Relaxed structures: Fm-3m Ni(110) on P21/m Nb2Se3(10-1)

4 cells of Ni(110) on 1 of Nb2Se3(10-1), with [001] along [010]; the film is strained by +1.6% and −0.5% in the plane and −0.6% along its normal. The learned potential PET-MAD placed the film on the substrate, for up to three pairs of terminations. DFT then relaxed up to 6 Å on each side of the interface, with the rest of the substrate held and the rest of the film rigid, and the same atoms of each slab alone.

The interface (8 Nb, 40 Ni and 12 Se atoms), relaxed in r2SCAN+rVV10:
60
Lattice="3.4528 0 0 0 9.9641 0 0 0 35.84" pbc="T T F"
Se 2.59 6.445 6.88
Se 0.869 9.724 7.018
Se 0.869 3.458 7.379
Nb 2.596 1.621 7.847
Nb 2.592 8.319 8.591
Nb 0.862 5.904 8.723
Nb 0.866 2.658 9.892
Se 2.592 0.767 10.184
Se 0.866 7.795 10.391
Se 2.595 4.665 10.538
Se 0.86 2.53 12.809
Se 2.586 9.345 12.843
Se 0.861 6.402 13.272
Nb 2.587 4.528 13.488
Nb 2.583 1.256 14.554
Nb 0.86 8.8 14.614
Nb 0.86 5.466 15.683
Se 2.589 3.529 15.843
Se 2.586 7.496 16.139
Se 0.853 0.596 16.458
Ni 2.57 1.348 17.96
Ni 2.564 3.874 18.066
Ni 2.565 6.296 18.06
Ni 2.564 8.77 18.086
Ni 0.839 0.103 19.231
Ni 0.839 2.606 19.203
Ni 0.838 5.093 19.228
Ni 0.837 7.567 19.259
Ni 2.565 1.363 20.414
Ni 2.565 3.839 20.433
Ni 2.564 6.325 20.452
Ni 2.565 8.834 20.461
Ni 0.838 0.111 21.674
Ni 0.838 2.597 21.666
Ni 0.838 5.086 21.675
Ni 0.838 7.58 21.684
Ni 2.564 1.356 22.877
Ni 2.564 3.842 22.886
Ni 2.564 6.331 22.891
Ni 2.564 8.828 22.896
Ni 0.838 0.108 24.111
Ni 0.838 2.599 24.111
Ni 0.838 5.09 24.111
Ni 0.838 7.581 24.111
Ni 2.564 1.353 25.33
Ni 2.564 3.844 25.33
Ni 2.564 6.335 25.33
Ni 2.564 8.826 25.33
Ni 0.838 0.108 26.549
Ni 0.838 2.599 26.549
Ni 0.838 5.09 26.549
Ni 0.838 7.581 26.549
Ni 2.564 1.353 27.768
Ni 2.564 3.844 27.768
Ni 2.564 6.335 27.768
Ni 2.564 8.826 27.768
Ni 0.838 0.108 28.987
Ni 0.838 2.599 28.987
Ni 0.838 5.09 28.987
Ni 0.838 7.581 28.987

The slab of P21/m Nb2Se3(10-1) alone (8 Nb and 12 Se atoms), relaxed in r2SCAN+rVV10:
20
Lattice="3.4528 0 0 0 9.9641 0 0 0 23.04" pbc="T T F"
Se 2.59 6.445 6.712
Se 0.869 9.724 6.849
Se 0.869 3.458 7.21
Nb 2.596 1.621 7.679
Nb 2.592 8.319 8.423
Nb 0.862 5.904 8.554
Nb 0.866 2.658 9.723
Se 2.592 0.767 10.015
Se 0.866 7.795 10.223
Se 2.595 4.665 10.37
Se 0.867 2.554 12.698
Se 2.592 9.366 12.841
Se 0.867 6.427 13.014
Nb 2.594 4.544 13.34
Nb 2.592 1.335 14.472
Nb 0.866 8.747 14.622
Nb 0.865 5.581 15.395
Se 2.591 3.728 15.848
Se 0.866 0.693 16.3
Se 2.592 7.434 16.252

The strained slab of Fm-3m Ni(110) alone (40 Ni atoms), relaxed in r2SCAN+rVV10:
40
Lattice="3.4528 0 0 0 9.9641 0 0 0 24" pbc="T T F"
Ni 2.564 1.352 6.594
Ni 2.564 3.843 6.594
Ni 2.564 6.334 6.594
Ni 2.564 8.825 6.594
Ni 0.838 0.106 7.702
Ni 0.838 2.597 7.702
Ni 0.838 5.088 7.702
Ni 0.838 7.58 7.702
Ni 2.564 1.352 8.937
Ni 2.564 3.843 8.937
Ni 2.564 6.334 8.937
Ni 2.564 8.825 8.937
Ni 0.838 0.106 10.17
Ni 0.837 2.598 10.17
Ni 0.838 5.088 10.17
Ni 0.837 7.58 10.17
Ni 2.564 1.352 11.384
Ni 2.564 3.843 11.384
Ni 2.564 6.334 11.384
Ni 2.564 8.825 11.384
Ni 0.838 0.106 12.61
Ni 0.838 2.598 12.61
Ni 0.838 5.088 12.61
Ni 0.838 7.58 12.61
Ni 2.564 1.352 13.829
Ni 2.564 3.843 13.829
Ni 2.564 6.334 13.829
Ni 2.564 8.825 13.829
Ni 0.838 0.106 15.048
Ni 0.838 2.598 15.048
Ni 0.838 5.088 15.048
Ni 0.838 7.58 15.048
Ni 2.564 1.352 16.267
Ni 2.564 3.843 16.267
Ni 2.564 6.334 16.267
Ni 2.564 8.825 16.267
Ni 0.838 0.106 17.486
Ni 0.838 2.598 17.486
Ni 0.838 5.088 17.486
Ni 0.838 7.58 17.486
